Relaxed crystal structures

Sr8Cu15InO16 (C2/m), relaxed in HSE06:
{"group": "C2/m", "cell": {"a": 11.924, "b": 10.863, "c": 11.257, "beta": 120.83}, "sites": [["Sr", "4i", 0.1784, 0, 0.6157], ["Sr", "4i", 0.2947, 0, 0.3792], ["Sr", "8j", 0.2071, 0.2474, 0.1312], ["Cu", "2a", 0, 0, 0], ["Cu", "4f", 0.25, 0.25, 0.5], ["Cu", "4h", 0, 0.2584, 0.5], ["Cu", "4i", 0.22, 0, 0.9853], ["Cu", "8j", 0.0025, 0.1274, 0.7575], ["Cu", "8j", 0.0103, 0.3769, 0.2484], ["In", "2b", 0, 0.5, 0], ["O", "4i", 0.078, 0, 0.3652], ["O", "4i", 0.1794, 0, 0.1232], ["O", "4i", 0.269, 0, 0.8567], ["O", "4i", 0.3931, 0, 0.6306], ["O", "8j", 0.0866, 0.2567, 0.8765], ["O", "8j", 0.1789, 0.2573, 0.613]]}

Sr8Cu16O15Se (Fmm2), relaxed in HSE06:
{"group": "Fmm2", "cell": {"a": 11.056, "b": 11.207, "c": 19.892}, "sites": [["Sr", "4a", 0, 0, 0], ["Sr", "4a", 0, 0, 0.4874], ["Sr", "8b", 0.25, 0.25, 0.2351], ["Sr", "8c", 0, 0.2317, 0.3629], ["Sr", "8d", 0.2478, 0, 0.6079], ["Cu", "8c", 0, 0.1239, 0.6747], ["Cu", "8c", 0, 0.1261, 0.1764], ["Cu", "8d", 0.1179, 0, 0.2953], ["Cu", "8d", 0.1375, 0, 0.777], ["Cu", "16e", 0.1252, 0.2465, 0.5492], ["Cu", "16e", 0.245, 0.1253, 0.9231], ["O", "4a", 0, 0, 0.1168], ["O", "4a", 0, 0, 0.3615], ["O", "4a", 0, 0, 0.6128], ["O", "8b", 0.25, 0.25, 0.1104], ["O", "8b", 0.25, 0.25, 0.3618], ["O", "8c", 0, 0.2391, 0.4886], ["O", "8c", 0, 0.2476, 0.7361], ["O", "8d", 0.2265, 0, 0.2258], ["O", "8d", 0.2443, 0, 0.9842], ["Se", "4a", 0, 0, 0.857]]}

NaSr8Cu15O16 (C2/m), relaxed in HSE06:
{"group": "C2/m", "cell": {"a": 11.183, "b": 10.819, "c": 11.244, "beta": 118.73}, "sites": [["Na", "2a", 0, 0, 0], ["Sr", "4i", 0.1883, 0, 0.626], ["Sr", "4i", 0.3216, 0, 0.3801], ["Sr", "8j", 0.1913, 0.2496, 0.1281], ["Cu", "2b", 0, 0.5, 0], ["Cu", "4f", 0.25, 0.25, 0.5], ["Cu", "4h", 0, 0.2482, 0.5], ["Cu", "4i", 0.2695, 0, 0.0136], ["Cu", "8j", 0.0018, 0.3726, 0.2432], ["Cu", "8j", 0.0056, 0.124, 0.2549], ["O", "4i", 0.0596, 0, 0.3804], ["O", "4i", 0.2143, 0, 0.1409], ["O", "4i", 0.3152, 0, 0.877], ["O", "4i", 0.4394, 0, 0.6317], ["O", "8j", 0.0502, 0.2412, 0.8786], ["O", "8j", 0.184, 0.2487, 0.622]]}

Sr8Cu15AuO16 (C2/m), no spin, relaxed in HSE06:
{"group": "C2/m", "cell": {"a": 11.082, "b": 11.017, "c": 11.265, "beta": 119.4}, "sites": [["Au", "2a", 0, 0, 0], ["Sr", "4i", 0.1876, 0, 0.6241], ["Sr", "4i", 0.3134, 0, 0.379], ["Sr", "8j", 0.1894, 0.2507, 0.1259], ["Cu", "2b", 0, 0.5, 0], ["Cu", "4f", 0.25, 0.25, 0.5], ["Cu", "4h", 0, 0.2496, 0.5], ["Cu", "4i", 0.2609, 0, 0.0036], ["Cu", "8j", -0.0003, 0.375, 0.2499], ["Cu", "8j", -0.0002, 0.1254, 0.2497], ["O", "4i", 0.0646, 0, 0.374], ["O", "4i", 0.2055, 0, 0.133], ["O", "4i", 0.3142, 0, 0.8731], ["O", "4i", 0.4348, 0, 0.6258], ["O", "8j", 0.0669, 0.2505, 0.8749], ["O", "8j", 0.1867, 0.2494, 0.6237]]}

Sr8AgCu15O16 (C2/m), relaxed in HSE06:
{"group": "C2/m", "cell": {"a": 11.083, "b": 10.96, "c": 11.248, "beta": 119.01}, "sites": [["Ag", "2a", 0, 0, 0], ["Sr", "4i", 0.1878, 0, 0.6246], ["Sr", "4i", 0.3161, 0, 0.3797], ["Sr", "8j", 0.1904, 0.2503, 0.1269], ["Cu", "2b", 0, 0.5, 0], ["Cu", "4f", 0.25, 0.25, 0.5], ["Cu", "4h", 0, 0.249, 0.5], ["Cu", "4i", 0.2624, 0, 0.0063], ["Cu", "8j", 0.0006, 0.3743, 0.2478], ["Cu", "8j", 0.0017, 0.1245, 0.25], ["O", "4i", 0.0642, 0, 0.3752], ["O", "4i", 0.2104, 0, 0.1374], ["O", "4i", 0.3142, 0, 0.8742], ["O", "4i", 0.4356, 0, 0.6277], ["O", "8j", 0.0619, 0.2479, 0.8764], ["O", "8j", 0.1857, 0.2487, 0.6233]]}

Sr8Cu16O15S (Fmm2), relaxed in HSE06:
{"group": "Fmm2", "cell": {"a": 11.057, "b": 11.142, "c": 19.82}, "sites": [["Sr", "4a", 0, 0, 0], ["Sr", "4a", 0, 0, 0.4898], ["Sr", "8b", 0.25, 0.25, 0.2379], ["Sr", "8c", 0, 0.236, 0.3652], ["Sr", "8d", 0.2484, 0, 0.6113], ["Cu", "8c", 0, 0.1241, 0.6771], ["Cu", "8c", 0, 0.1259, 0.1788], ["Cu", "8d", 0.1189, 0, 0.2987], ["Cu", "8d", 0.1374, 0, 0.7867], ["Cu", "16e", 0.1252, 0.2474, 0.5518], ["Cu", "16e", 0.2461, 0.1252, 0.9257], ["O", "4a", 0, 0, 0.1185], ["O", "4a", 0, 0, 0.3643], ["O", "4a", 0, 0, 0.615], ["O", "8b", 0.25, 0.25, 0.1132], ["O", "8b", 0.25, 0.25, 0.364], ["O", "8c", 0, 0.2423, 0.4908], ["O", "8c", 0, 0.2479, 0.739], ["O", "8d", 0.2318, 0, 0.2309], ["O", "8d", 0.2453, 0, 0.9872], ["S", "4a", 0, 0, 0.8597]]}

LiSr8Cu15O16 (C2/m), relaxed in HSE06:
{"group": "C2/m", "cell": {"a": 11.031, "b": 10.918, "c": 11.215, "beta": 119.18}, "sites": [["Li", "2a", 0, 0, 0], ["Sr", "4i", 0.1883, 0, 0.6264], ["Sr", "4i", 0.3144, 0, 0.3736], ["Sr", "8j", 0.1885, 0.2493, 0.1255], ["Cu", "2b", 0, 0.5, 0], ["Cu", "4f", 0.25, 0.25, 0.5], ["Cu", "4h", 0, 0.2496, 0.5], ["Cu", "4i", 0.2524, 0, 0.0048], ["Cu", "8j", 0.0009, 0.374, 0.2475], ["Cu", "8j", 0.0028, 0.1247, 0.253], ["O", "4i", 0.0612, 0, 0.3781], ["O", "4i", 0.1846, 0, 0.1243], ["O", "4i", 0.3125, 0, 0.8776], ["O", "4i", 0.44, 0, 0.6274], ["O", "8j", 0.0553, 0.2461, 0.876], ["O", "8j", 0.1867, 0.2498, 0.6245]]}

TlSr8Cu15O16 (C2/m), relaxed in HSE06:
{"group": "C2/m", "cell": {"a": 11.973, "b": 10.792, "c": 11.28, "beta": 120.63}, "sites": [["Tl", "2a", 0, 0, 0], ["Sr", "4i", 0.2042, 0, 0.623], ["Sr", "4i", 0.3215, 0, 0.3885], ["Sr", "8j", 0.2105, 0.2505, 0.1328], ["Cu", "2b", 0, 0.5, 0], ["Cu", "4f", 0.25, 0.25, 0.5], ["Cu", "4h", 0, 0.2425, 0.5], ["Cu", "4i", 0.2853, 0, 0.0188], ["Cu", "8j", 0.0006, 0.372, 0.7599], ["Cu", "8j", 0.0114, 0.1236, 0.2516], ["O", "4i", 0.1062, 0, 0.3723], ["O", "4i", 0.2436, 0, 0.1523], ["O", "4i", 0.3208, 0, 0.8779], ["O", "4i", 0.4184, 0, 0.6376], ["O", "8j", 0.0848, 0.2407, 0.8779], ["O", "8j", 0.1779, 0.2438, 0.6121]]}

TlSr8Cu15O16 (C2/m), relaxed in HSEsol:
{"group": "C2/m", "cell": {"a": 11.091, "b": 10.696, "c": 11.173, "beta": 118.22}, "sites": [["Tl", "2a", 0, 0, 0], ["Sr", "4i", 0.1898, 0, 0.6252], ["Sr", "4i", 0.3203, 0, 0.3881], ["Sr", "8j", 0.1989, 0.2515, 0.1312], ["Cu", "2b", 0, 0.5, 0], ["Cu", "4f", 0.25, 0.25, 0.5], ["Cu", "4h", 0, 0.2471, 0.5], ["Cu", "4i", 0.2824, 0, 0.0182], ["Cu", "8j", 0.0012, 0.3739, 0.2421], ["Cu", "8j", 0.0068, 0.125, 0.2532], ["O", "4i", 0.0742, 0, 0.3778], ["O", "4i", 0.2484, 0, 0.1591], ["O", "4i", 0.3162, 0, 0.8743], ["O", "4i", 0.4259, 0, 0.6328], ["O", "8j", 0.0647, 0.2429, 0.8795], ["O", "8j", 0.1822, 0.2468, 0.6205]]}

TlSr8Cu15O16 (C2), no spin, relaxed in HSE06:
{"group": "C2", "cell": {"a": 11.09, "b": 11.473, "c": 11.129, "beta": 119.28}, "sites": [["Tl", "2a", 0, 0.0316, 0], ["Sr", "4c", 0.1914, 0.0011, 0.6218], ["Sr", "4c", 0.317, 0.0026, 0.3764], ["Sr", "4c", 0.191, 0.2742, 0.1254], ["Sr", "4c", 0.1933, 0.7388, 0.1291], ["Cu", "2a", 0, 0.5045, 0], ["Cu", "4c", 0.2487, 0.2462, 0.4961], ["Cu", "2b", 0, 0.2365, 0.5], ["Cu", "2b", 0, 0.7555, 0.5], ["Cu", "4c", 0.2723, -0.013, 0.0189], ["Cu", "4c", 0.0005, 0.3768, 0.7492], ["Cu", "4c", 0.0036, 0.6266, 0.7507], ["Cu", "4c", 0.01, 0.1285, 0.2556], ["Cu", "4c", 0.0047, 0.8743, 0.2523], ["O", "4c", 0.0708, 0, 0.3697], ["O", "4c", 0.2231, 0.9454, 0.1462], ["O", "4c", 0.3131, 0.0026, 0.8774], ["O", "4c", 0.4379, 0.0024, 0.6289], ["O", "4c", 0.0548, 0.2507, 0.8689], ["O", "4c", 0.0661, 0.7517, 0.8701], ["O", "4c", 0.1858, 0.2275, 0.6193], ["O", "4c", 0.1853, 0.757, 0.6261]]}
